Relaxed surfaces of CrN32Mg3In28 (P3m1)

Miller indices refer to the conventional cell with roughly a = 14.1 Å, c = 5.7 Å. A slab's termination, or an adsorbate's site, needn't be the most stable one. Unless it was free, the lattice is the bulk crystal's, which may come from another functional.

A (10-10) slab (1 Cr, 28 In, 3 Mg and 32 N atoms), relaxed in r2SCAN with the first 32 atoms held:
64
Lattice="5.7125 0 0 0 14.0706 0 0 0 24.5927" pbc="T T F"
N 2.14 0 10.271
In 5.688 0 10.283
N 2.135 3.529 10.288
In 5.682 3.527 10.29
N 2.134 7.035 10.298
In 5.687 7.035 10.305
N 2.135 10.541 10.288
In 5.682 10.544 10.29
In 2.823 1.762 11.309
N 4.99 1.762 11.309
In 2.816 5.284 11.349
In 2.816 8.787 11.349
In 2.823 12.309 11.309
N 4.99 12.309 11.309
N 4.991 5.29 11.364
N 4.991 8.781 11.364
In 5.688 1.769 13.347
In 5.688 12.302 13.347
N 2.14 1.779 13.353
In 0.011 5.295 13.402
N 2.15 5.341 13.386
N 2.15 8.729 13.386
In 0.011 8.775 13.402
N 2.14 12.291 13.353
Mg 2.788 7.035 14.317
In 2.823 0 14.36
N 4.99 0 14.36
N 4.986 3.539 14.369
In 2.817 3.566 14.385
In 2.817 10.504 14.385
N 4.986 10.531 14.369
N 5.033 7.035 14.655
N 2.149 1.766 7.193
N 2.149 5.283 7.193
N 2.149 8.788 7.193
N 2.149 12.305 7.193
In 0.125 1.765 7.434
In 0.125 5.284 7.433
In 0.125 8.787 7.433
In 0.125 12.306 7.434
In 2.795 0 8.142
N 4.952 0 8.201
In 2.79 3.525 8.161
N 4.948 3.525 8.213
In 2.79 7.035 8.175
N 4.948 7.035 8.225
In 2.79 10.545 8.161
N 4.948 10.545 8.213
N 2.845 7.035 16.372
Cr 4.635 7.035 16.365
N 2.098 0 16.455
In 5.645 0 16.504
N 2.115 3.57 16.479
In 5.68 3.593 16.453
N 2.115 10.501 16.479
In 5.68 10.478 16.453
In 2.97 1.789 17.184
Mg 2.915 5.234 17.184
N 5.006 5.548 17.153
N 5.006 8.523 17.153
Mg 2.915 8.836 17.184
In 2.97 12.282 17.184
N 5.009 1.823 17.419
N 5.009 12.248 17.419

A (11-20) slab (2 Cr, 56 In, 6 Mg and 64 N atoms), relaxed in r2SCAN:
128
Lattice="5.7125 0 0 0 24.371 0 0 0 31.9227" pbc="T T F"
N 2.165 15.266 6.987
N 4.997 13.165 7.177
In 2.961 13.384 7.345
In 0.142 15.041 7.275
In 0.011 12.037 8.815
N 4.969 16.222 8.841
In 2.805 16.324 8.754
N 2.142 18.32 8.832
N 5.018 10.079 8.857
N 2.14 12.177 8.895
In 0.121 18.147 9.098
In 3.004 10.294 9.181
N 2.135 15.167 10.523
In 2.792 19.397 10.532
In 5.709 9.112 10.575
Mg 2.76 13.24 10.581
In 5.707 15.124 10.632
N 4.951 19.347 10.612
N 2.125 9.161 10.716
N 2.138 21.396 10.692
N 4.997 7.164 10.812
N 5.026 13.011 10.846
In 0.112 21.26 10.919
In 2.964 7.255 10.995
N 2.885 12.173 12.332
Cr 4.611 12.173 12.349
In 2.78 16.227 12.28
N 4.958 16.235 12.301
N 2.123 18.29 12.35
In 5.655 5.978 12.415
N 5.02 10.464 12.395
In 5.675 18.265 12.41
In 2.785 22.467 12.391
N 4.996 3.974 12.539
N 2.098 6.021 12.474
Mg 2.738 10.137 12.451
N 4.946 22.408 12.475
N 2.134 0.105 12.554
In 2.959 4.105 12.769
In 0.104 24.319 12.815
N 4.994 13.078 13.84
N 2.12 15.164 14.037
In 5.692 15.191 14.031
N 2.113 9.135 14.099
In 5.673 9.136 14.111
Mg 2.764 13.233 14.109
In 2.782 19.334 14.113
N 4.958 19.312 14.144
N 4.97 7.097 14.219
N 2.12 21.38 14.229
In 5.662 3.045 14.311
In 2.799 7.119 14.286
In 5.671 21.336 14.283
In 2.794 0.988 14.358
N 4.956 1.006 14.441
N 2.1 3.037 14.364
N 2.127 12.213 15.745
In 5.704 12.158 15.717
In 2.794 16.224 15.76
N 4.966 16.204 15.788
In 2.78 10.176 15.878
N 4.957 10.152 15.87
N 2.106 18.27 15.888
In 5.646 18.263 15.917
N 2.106 6.085 16.035
In 5.646 6.077 16.006
In 2.78 22.362 16.045
N 4.966 4.018 16.134
N 4.957 22.338 16.053
N 2.127 0.028 16.177
In 2.794 4.038 16.163
In 5.704 24.343 16.206
N 4.956 13.191 17.482
In 5.671 9.15 17.64
In 2.794 13.173 17.565
N 2.1 15.223 17.559
In 5.662 15.231 17.612
In 2.799 19.304 17.637
N 2.12 9.195 17.694
N 4.97 19.283 17.703
Mg 2.764 1.047 17.814
In 2.782 7.149 17.81
N 4.958 7.126 17.779
N 2.113 21.32 17.824
In 5.673 21.322 17.812
N 2.12 2.979 17.886
In 5.692 3.006 17.892
N 4.994 0.893 18.083
In 0.104 12.133 19.108
In 2.959 16.29 19.153
N 4.946 10.223 19.448
N 2.134 12.29 19.368
N 4.996 16.16 19.383
N 2.098 18.207 19.449
In 5.675 6.079 19.512
In 2.785 10.282 19.532
In 5.655 18.164 19.508
Mg 2.738 22.322 19.471
N 5.02 22.649 19.527
In 2.78 4.041 19.643
N 4.958 4.05 19.622
N 2.123 6.104 19.573
N 2.885 24.359 19.591
Cr 4.611 24.358 19.574
In 2.964 19.441 20.928
In 0.112 9.075 21.004
N 5.026 0.826 21.076
N 4.997 19.35 21.11
N 2.138 9.211 21.23
N 2.125 21.347 21.206
Mg 2.76 1.055 21.341
In 5.707 2.938 21.29
N 4.951 7.162 21.311
In 5.709 21.298 21.348
N 2.135 2.982 21.399
In 2.792 7.211 21.391
In 3.004 22.48 22.741
In 0.121 5.961 22.825
N 2.14 24.363 23.028
N 4.969 4.037 23.081
N 2.142 6.135 23.09
N 5.018 22.264 23.066
In 0.011 24.223 23.108
In 2.805 4.139 23.168
In 2.961 1.199 24.577
In 0.142 2.856 24.648
N 4.997 0.979 24.746
N 2.165 3.08 24.936

A (21-30) slab (3 Cr, 84 In, 9 Mg and 96 N atoms), relaxed in r2SCAN with the first 64 atoms held:
192
Lattice="5.7125 0 0 0 37.2273 0 0 0 27.5039" pbc="T T F"
N 2.135 1.343 11.845
In 5.682 1.34 11.846
In 0.011 10.693 11.818
N 2.15 10.668 11.776
N 2.135 19.939 11.861
In 5.682 19.94 11.858
In 0.011 29.212 11.899
N 2.15 29.174 11.869
In 2.816 8.679 12.217
N 4.991 8.692 12.208
In 2.816 17.918 12.207
N 4.991 17.904 12.2
Mg 2.788 27.269 12.194
In 2.823 36.566 12.231
N 4.99 36.566 12.231
N 5.033 27.158 12.514
In 0.011 13.934 12.941
N 2.15 13.98 12.923
N 2.134 4.652 13.002
In 5.687 4.65 13.009
In 0.011 23.331 13.006
N 2.14 32.551 13.004
In 5.688 32.562 13.001
N 2.15 23.323 13.054
In 2.817 11.984 13.33
In 2.816 2.653 13.422
N 4.991 2.654 13.438
N 4.986 11.974 13.359
In 2.816 21.312 13.383
N 4.991 21.328 13.386
In 2.817 30.524 13.394
N 4.986 30.555 13.388
N 2.135 7.968 14.14
In 5.682 7.97 14.143
N 2.134 17.282 14.148
In 5.687 17.277 14.143
N 2.921 26.591 14.151
Cr 4.63 26.591 14.151
N 2.14 35.913 14.169
In 5.688 35.905 14.16
In 2.816 15.27 14.5
N 4.991 15.265 14.485
Mg 2.788 24.558 14.542
N 5.033 24.89 14.478
In 2.823 33.902 14.538
N 4.99 33.902 14.538
In 2.816 5.963 14.569
N 4.991 5.953 14.581
N 2.14 11.309 15.28
In 5.688 11.305 15.291
N 2.134 20.611 15.301
In 5.687 20.618 15.3
N 2.15 29.837 15.311
In 0.011 29.86 15.268
In 0.011 1.992 15.366
N 2.15 2.041 15.365
N 5.033 27.725 15.46
In 2.817 0.037 15.728
N 4.986 0.016 15.705
In 2.823 9.305 15.683
N 4.99 9.305 15.683
In 2.824 18.614 15.686
N 4.991 18.614 15.686
Mg 2.788 27.946 15.716
N 2.138 6.767 7.148
N 2.219 15.711 7.204
N 2.145 25.261 7.198
N 2.14 34.536 7.159
In 0.105 6.622 7.431
In 0.109 34.362 7.43
In 0.117 25.085 7.488
N 4.982 4.728 7.597
In 0.246 15.644 7.625
N 4.993 23.189 7.6
N 4.991 32.462 7.596
Mg 2.949 13.969 7.714
In 2.938 4.958 7.778
In 2.954 23.445 7.794
In 2.95 32.724 7.77
N 5 13.802 8.061
N 2.15 0.696 8.339
N 2.183 19.2 8.345
N 2.165 28.608 8.329
N 2.19 10.185 8.359
In 0.116 0.593 8.583
In 2.806 8.182 8.617
In 0.172 10.084 8.582
In 2.833 17.194 8.639
In 0.148 19.128 8.586
In 0.137 28.486 8.603
In 2.808 35.943 8.633
N 4.979 8.153 8.715
N 4.996 17.181 8.721
In 2.809 26.63 8.715
N 4.974 35.882 8.702
N 4.977 26.568 8.818
N 2.129 4.012 9.52
In 5.682 4.012 9.48
In 5.694 22.544 9.509
In 5.684 31.839 9.517
N 2.129 31.862 9.549
N 2.901 13.287 9.623
Cr 4.614 13.286 9.636
N 2.141 22.559 9.565
In 2.811 1.997 9.866
N 4.975 2.015 9.903
Mg 2.816 11.244 9.941
N 5.002 11.544 9.915
In 2.819 20.53 9.864
N 4.984 20.546 9.894
In 2.81 29.849 9.916
N 4.973 29.844 9.972
N 2.15 7.369 10.618
In 5.692 7.351 10.677
In 0.026 16.553 10.706
N 2.166 16.565 10.661
N 2.163 25.971 10.732
N 2.146 35.24 10.655
In 5.69 35.212 10.7
In 0.023 25.893 10.796
N 5.023 14.462 10.911
N 4.995 5.344 11.076
In 2.819 5.37 11.085
Mg 2.781 14.683 11.133
N 4.992 23.91 11.082
In 2.817 23.963 11.121
In 2.821 33.239 11.081
N 4.992 33.208 11.07
In 5.682 14.61 16.43
In 0.009 23.989 16.404
N 2.153 23.989 16.387
In 0.012 5.303 16.472
N 2.152 5.304 16.493
N 2.141 14.649 16.46
N 2.142 33.246 16.487
In 5.679 33.225 16.462
Mg 2.764 3.384 16.768
In 2.837 12.643 16.824
In 2.829 22.006 16.797
N 5.004 21.999 16.82
In 2.829 31.229 16.8
N 5.008 31.192 16.837
N 5.007 12.616 16.875
N 4.996 3.278 16.994
N 2.133 27.277 17.519
N 2.138 8.612 17.631
N 2.121 17.976 17.635
In 0.003 27.247 17.573
In 0.004 36.637 17.635
In 5.691 8.643 17.666
In 5.677 17.989 17.666
N 2.139 36.595 17.674
N 5.011 6.618 18.033
In 2.833 15.987 18.039
N 4.993 15.975 17.985
In 2.83 25.309 17.962
N 4.988 25.284 17.955
In 2.828 34.616 18.047
N 4.999 34.633 18.028
In 2.854 6.609 18.087
Cr 4.634 2.665 18.638
N 2.871 2.699 18.719
N 2.127 11.965 18.824
N 2.123 21.338 18.806
N 2.126 30.583 18.82
Mg 2.902 0.714 18.893
N 4.993 1.01 18.89
In 5.675 11.904 18.891
In 2.972 19.404 18.938
In 5.671 21.286 18.857
In 2.962 28.64 18.872
In 5.678 30.518 18.859
In 2.982 10.028 18.952
N 5.004 28.539 19.061
N 5.017 9.927 19.196
N 5.009 19.312 19.165
In 0.256 5.62 19.643
In 0.118 24.462 19.749
In 0.105 15.097 19.76
In 0.12 33.705 19.773
N 5.065 3.733 19.93
N 2.154 24.739 19.922
N 2.228 5.924 20.015
N 2.142 15.361 19.961
N 2.155 33.982 19.986
Mg 3.034 4.142 20.126
In 2.973 13.463 20.116
In 2.974 22.838 20.095
In 2.976 32.074 20.105
N 5.006 13.293 20.382
N 5.006 22.661 20.36
N 5.009 31.893 20.356

A (0001) slab (2 Cr, 56 In, 6 Mg and 64 N atoms), relaxed in r2SCAN with the first 64 atoms held:
128
Lattice="14.0706 0 0 -7.0353 12.1855 0 0 0 24.056" pbc="T T F"
N -1.694 3.002 10.403
N 1.694 3.002 10.403
N 5.256 3.035 10.393
N 8.815 3.035 10.393
N -3.506 6.1 10.388
N 0 6.09 10.387
N 3.506 6.1 10.388
N 7.035 6.116 10.393
N -1.762 9.141 10.387
N 1.762 9.141 10.387
N -5.283 9.218 10.403
N 5.283 9.218 10.403
N -3.589 12.152 10.403
N 0 12.172 10.388
N 3.589 12.152 10.403
Mg 0 2.07 11.041
Mg -5.242 11.15 11.041
Mg 5.242 11.15 11.041
In 3.469 2.003 11.07
In 7.035 2.028 11.076
In 10.602 2.003 11.07
In -1.752 5.039 11.068
In 1.752 5.039 11.068
In 5.274 5.079 11.076
In 8.797 5.079 11.076
In -3.547 8.149 11.068
In 0 8.124 11.076
In 3.547 8.149 11.068
In 7.035 8.18 11.07
In -1.796 11.183 11.068
In 1.796 11.183 11.068
N 0 0 11.173
Cr 0 0 12.883
N 3.496 2.018 13.238
N 7.035 2.027 13.243
N 10.575 2.018 13.238
N -1.746 5.023 13.244
N 1.746 5.023 13.244
N 5.273 5.079 13.243
N 8.797 5.079 13.243
N 0 8.124 13.243
N 7.035 8.149 13.238
N -3.558 8.162 13.244
N 3.558 8.162 13.244
N -1.812 11.185 13.244
N 1.812 11.185 13.244
N 0 1.732 13.285
N -5.535 11.319 13.285
N 5.535 11.319 13.285
In 5.266 3.04 13.941
In 8.804 3.04 13.941
In -3.509 6.098 13.934
In 0 6.083 13.94
In 3.509 6.098 13.934
In 7.035 6.105 13.941
In -1.768 9.144 13.94
In 1.768 9.144 13.94
In 0 12.175 13.934
In 3.455 0.014 13.976
In 10.615 0.014 13.976
In 1.74 2.985 13.976
In 12.331 2.985 13.976
In 5.32 9.186 13.976
In 8.751 9.186 13.976
N 3.474 2.006 7.66
N 10.596 2.006 7.66
N -1.738 5.017 7.733
N 1.738 5.017 7.733
N 0 8.124 7.732
N -3.559 8.172 7.733
N 3.559 8.172 7.733
N 7.035 8.174 7.66
N -1.822 11.182 7.733
N 1.822 11.182 7.733
N 7.035 2.024 7.779
N 5.27 5.081 7.779
N 8.8 5.081 7.779
In 5.243 3.027 8.134
In 8.828 3.027 8.134
In -3.49 6.109 8.13
In 0 6.089 8.141
In 3.49 6.109 8.13
In 7.035 6.132 8.134
In -1.762 9.141 8.141
In 1.762 9.141 8.141
In 0 12.154 8.13
In 3.487 0.03 8.232
In 10.584 0.03 8.232
In 1.77 3.005 8.232
In 12.301 3.005 8.232
In 5.318 9.151 8.232
In 8.753 9.151 8.232
N 0 1.617 8.314
N -5.635 11.377 8.314
N 5.635 11.377 8.314
Cr 0 0 8.78
N 7.035 0.036 16.208
N -1.672 2.994 16.205
N 1.672 2.994 16.205
N 5.267 3.041 16.176
N 8.804 3.041 16.176
N 0 6.147 16.19
N 3.549 6.075 16.208
N 7.035 6.104 16.176
N 10.522 6.075 16.208
N -1.712 9.112 16.19
N 1.712 9.112 16.19
N -5.278 9.241 16.205
N 5.278 9.241 16.205
N -3.606 12.136 16.205
N 3.606 12.136 16.205
In 3.487 2.013 16.61
In 10.584 2.013 16.61
In -1.742 5.056 16.561
In 1.742 5.056 16.561
In -3.528 8.149 16.561
In 3.528 8.149 16.561
In 7.035 8.159 16.61
In -1.786 11.167 16.561
In 1.786 11.167 16.561
Mg 0 1.864 16.666
Mg -5.421 11.253 16.666
Mg 5.421 11.253 16.666
In 7.035 2.075 17.011
In 5.314 5.055 17.011
In 8.756 5.055 17.011
N 0 0 17.126
In 0 8.124 17.333
